Relaxed crystal structures

Sc2Ru (Fd-3m), relaxed in PBEsol:
{"group": "Fd-3m", "origin": 2, "cell": {"a": 12.098}, "sites": [["Sc", "16d", 0.5, 0.5, 0.5], ["Sc", "48f", 0.314, 0.125, 0.125], ["Ru", "32e", 0.2878, 0.2878, 0.2878]]}
